Relaxed structures: P213 PtAl(100) on Fm-3m Au(111)

4 cells of PtAl(100) on 14 of Au(111), with [010] along [1-21]; the film is strained by +4.5% and +3.4% in the plane and −3.2% along its normal. The learned potential PET-MAD placed the film on the substrate, for up to three pairs of terminations. DFT then relaxed up to 6 Å on each side of the interface, with the rest of the substrate held and the rest of the film rigid, and the same atoms of each slab alone.

The interface (40 Al, 70 Au and 40 Pt atoms), relaxed in r2SCAN+rVV10:
150
Lattice="0 5.0357 0 -20.3515 0 0 0 0 35.84" pbc="T T F"
Au -17.443 1.676 7.075
Au -14.535 1.676 7.075
Au -11.628 1.676 7.075
Au -8.721 1.676 7.075
Au -5.813 1.676 7.075
Au -2.906 1.676 7.075
Au 0.001 1.676 7.075
Au -18.896 4.194 7.075
Au -15.989 4.194 7.075
Au -13.082 4.194 7.075
Au -10.174 4.194 7.075
Au -7.267 4.194 7.075
Au -4.359 4.194 7.075
Au -1.452 4.194 7.075
Au -18.898 2.514 9.503
Au -15.99 2.514 9.503
Au -13.083 2.514 9.503
Au -10.176 2.514 9.503
Au -7.268 2.514 9.503
Au -4.361 2.514 9.503
Au -1.454 2.514 9.503
Au -17.444 5.032 9.503
Au -14.537 5.032 9.503
Au -11.629 5.032 9.503
Au -8.722 5.032 9.503
Au -5.815 5.032 9.503
Au -2.907 5.032 9.503
Au 0 5.032 9.503
Au -18.898 0.839 11.874
Au -15.99 0.839 11.874
Au -13.083 0.839 11.874
Au -10.176 0.839 11.874
Au -7.268 0.839 11.874
Au -4.361 0.839 11.874
Au -1.454 0.839 11.874
Au -17.444 3.357 11.874
Au -14.537 3.357 11.874
Au -11.629 3.357 11.874
Au -8.722 3.357 11.874
Au -5.815 3.357 11.874
Au -2.907 3.357 11.874
Au 0 3.357 11.874
Au -11.677 1.631 14.24
Au -2.859 1.648 14.249
Au -14.522 1.689 14.192
Au -8.681 1.656 14.226
Au -5.845 1.709 14.193
Au 0.001 1.736 14.193
Au -18.86 4.199 14.236
Au -16.015 4.184 14.239
Au -10.188 4.212 14.236
Au -4.359 4.26 14.238
Au -17.461 1.63 14.268
Au -13.04 4.133 14.255
Au -7.27 4.152 14.276
Au -1.488 4.176 14.278
Au -14.508 0.036 16.442
Au -20.341 0.125 16.437
Au -10.195 2.459 16.432
Au -4.331 2.54 16.42
Au -16.013 2.433 16.522
Au -5.854 0.174 16.556
Au -18.833 2.598 16.635
Au -8.687 5.005 16.608
Au -1.507 2.484 16.721
Au -11.682 0.071 16.762
Au -2.848 4.962 16.916
Au -13.035 2.619 16.962
Au -7.301 2.598 17.004
Au -17.447 5.013 16.982
Al -19.522 1.186 18.679
Al -4.28 1.214 18.669
Al -14.479 1.294 18.684
Al -9.318 1.328 18.684
Pt -5.165 3.692 18.756
Pt -0.08 3.679 18.759
Pt -15.355 3.774 18.775
Pt -10.212 3.785 18.785
Al -17.895 3.69 19.343
Al -2.625 3.651 19.341
Pt -1.727 1.143 19.428
Pt -11.862 1.217 19.445
Al -7.693 3.711 19.404
Al -12.771 3.753 19.374
Pt -6.762 1.119 19.465
Pt -16.976 1.237 19.484
Pt -19.435 0.171 20.978
Pt -14.335 0.232 20.974
Pt -9.258 0.241 20.989
Pt -4.173 0.17 20.983
Al -5.162 2.635 20.994
Al -0.091 2.624 20.991
Al -15.341 2.69 21.002
Al -10.251 2.687 21
Al -16.915 0.174 21.778
Al -11.82 0.19 21.77
Al -6.74 0.155 21.791
Al -1.656 0.152 21.765
Pt -17.89 2.727 21.808
Pt -12.785 2.733 21.793
Pt -7.689 2.712 21.804
Pt -2.611 2.706 21.799
Al -19.466 1.195 23.314
Al -14.373 1.216 23.319
Al -9.291 1.218 23.325
Al -4.199 1.193 23.314
Pt -15.335 3.707 23.306
Pt -10.253 3.708 23.305
Pt -5.165 3.682 23.304
Pt -0.079 3.685 23.299
Pt -16.911 1.17 24.145
Pt -11.823 1.17 24.145
Pt -6.735 1.17 24.145
Pt -1.647 1.17 24.145
Al -17.872 3.703 24.136
Al -12.785 3.703 24.136
Al -7.697 3.703 24.136
Al -2.609 3.703 24.136
Pt -19.463 0.207 25.63
Pt -14.375 0.207 25.63
Pt -9.287 0.207 25.63
Pt -4.199 0.207 25.63
Al -15.338 2.683 25.657
Al -10.251 2.683 25.657
Al -5.163 2.683 25.657
Al -0.075 2.683 25.657
Pt -17.915 2.713 26.422
Pt -12.827 2.713 26.422
Pt -7.739 2.713 26.422
Pt -2.651 2.713 26.422
Al -16.899 0.123 26.454
Al -11.811 0.123 26.454
Al -6.723 0.123 26.454
Al -1.635 0.123 26.454
Pt -15.312 3.63 28.01
Pt -10.224 3.63 28.01
Pt -5.136 3.63 28.01
Pt -0.049 3.63 28.01
Al -19.489 1.14 28.104
Al -14.402 1.14 28.104
Al -9.314 1.14 28.104
Al -4.226 1.14 28.104
Pt -16.976 1.148 28.671
Pt -11.888 1.148 28.671
Pt -6.8 1.148 28.671
Pt -1.712 1.148 28.671
Al -17.831 3.753 28.728
Al -12.743 3.753 28.728
Al -7.655 3.753 28.728
Al -2.567 3.753 28.728

The strained slab of P213 PtAl(100) alone (40 Al and 40 Pt atoms), relaxed in r2SCAN+rVV10:
80
Lattice="0 5.0357 0 -20.3515 0 0 0 0 23.04" pbc="T T F"
Al -19.478 1.254 6.536
Al -14.39 1.254 6.536
Al -9.302 1.254 6.536
Al -4.215 1.253 6.536
Pt -15.264 3.658 6.583
Pt -10.176 3.658 6.583
Pt -5.088 3.658 6.583
Pt -0.001 3.658 6.584
Al -17.809 3.646 7.117
Al -12.722 3.646 7.117
Al -7.634 3.646 7.117
Al -2.546 3.646 7.117
Pt -16.923 1.099 7.239
Pt -11.835 1.099 7.239
Pt -6.748 1.099 7.239
Pt -1.66 1.099 7.239
Pt -19.406 0.187 8.825
Pt -14.318 0.187 8.825
Pt -9.23 0.187 8.825
Pt -4.143 0.187 8.825
Al -15.332 2.632 8.796
Al -10.244 2.632 8.796
Al -5.157 2.632 8.796
Al -0.069 2.632 8.796
Al -16.895 0.148 9.566
Al -11.807 0.148 9.566
Al -6.719 0.148 9.566
Al -1.631 0.148 9.566
Pt -17.854 2.715 9.591
Pt -12.766 2.715 9.591
Pt -7.679 2.715 9.591
Pt -2.591 2.715 9.591
Al -19.443 1.192 11.121
Al -14.355 1.192 11.121
Al -9.267 1.192 11.121
Al -4.179 1.192 11.121
Pt -15.325 3.667 11.11
Pt -10.237 3.667 11.11
Pt -5.149 3.667 11.11
Pt -0.061 3.667 11.11
Pt -16.896 1.153 11.942
Pt -11.809 1.153 11.942
Pt -6.721 1.153 11.942
Pt -1.633 1.153 11.942
Al -17.858 3.686 11.933
Al -12.77 3.686 11.933
Al -7.683 3.686 11.933
Al -2.595 3.686 11.933
Pt -19.449 0.189 13.427
Pt -14.361 0.189 13.427
Pt -9.273 0.189 13.427
Pt -4.185 0.189 13.427
Al -15.324 2.666 13.454
Al -10.236 2.666 13.454
Al -5.149 2.666 13.454
Al -0.061 2.666 13.454
Pt -17.901 2.696 14.219
Pt -12.813 2.696 14.219
Pt -7.725 2.696 14.219
Pt -2.637 2.696 14.219
Al -16.885 0.106 14.251
Al -11.797 0.106 14.251
Al -6.709 0.106 14.251
Al -1.621 0.106 14.251
Pt -15.298 3.613 15.807
Pt -10.21 3.613 15.807
Pt -5.122 3.613 15.807
Pt -0.034 3.613 15.807
Al -19.475 1.123 15.901
Al -14.387 1.123 15.901
Al -9.299 1.123 15.901
Al -4.212 1.123 15.901
Pt -16.962 1.131 16.468
Pt -11.874 1.131 16.468
Pt -6.786 1.131 16.468
Pt -1.698 1.131 16.468
Al -17.817 3.736 16.526
Al -12.729 3.736 16.526
Al -7.641 3.736 16.526
Al -2.553 3.736 16.526
